Relaxed crystal structures

Mn7GeN2 (P4/mmm), relaxed in r2SCAN:
{"group": "P4/mmm", "cell": {"a": 3.988, "c": 7.952}, "sites": [["Mn", "1a", 0, 0, 0], ["Mn", "1b", 0, 0, 0.5], ["Mn", "1c", 0.5, 0.5, 0], ["Mn", "4i", 0, 0.5, 0.2456], ["Ge", "1d", 0.5, 0.5, 0.5], ["N", "2g", 0, 0, 0.2467]]}

Mn6FeSnN2 (P4/mmm), relaxed in r2SCAN:
{"group": "P4/mmm", "cell": {"a": 4.027, "c": 7.948}, "sites": [["Mn", "1a", 0, 0, 0], ["Mn", "1b", 0, 0, 0.5], ["Mn", "4i", 0, 0.5, 0.2367], ["Fe", "1c", 0.5, 0.5, 0], ["Sn", "1d", 0.5, 0.5, 0.5], ["N", "2g", 0, 0, 0.2515]]}

LaMn2PN (Cmcm), relaxed in r2SCAN:
{"group": "Cmcm", "cell": {"a": 3.76, "b": 11.422, "c": 7.245}, "sites": [["La", "4c", 0, 0.4588, 0.25], ["Mn", "8f", 0, 0.1654, 0.0571], ["P", "4c", 0, 0.7361, 0.25], ["N", "4a", 0, 0, 0]]}

Mn6FeSnN2 (Fm-3m), relaxed in r2SCAN:
{"group": "Fm-3m", "cell": {"a": 7.952}, "sites": [["Sn", "4a", 0, 0, 0], ["Fe", "4b", 0.5, 0.5, 0.5], ["N", "8c", 0.25, 0.25, 0.25], ["Mn", "24d", 0, 0.25, 0.25]]}
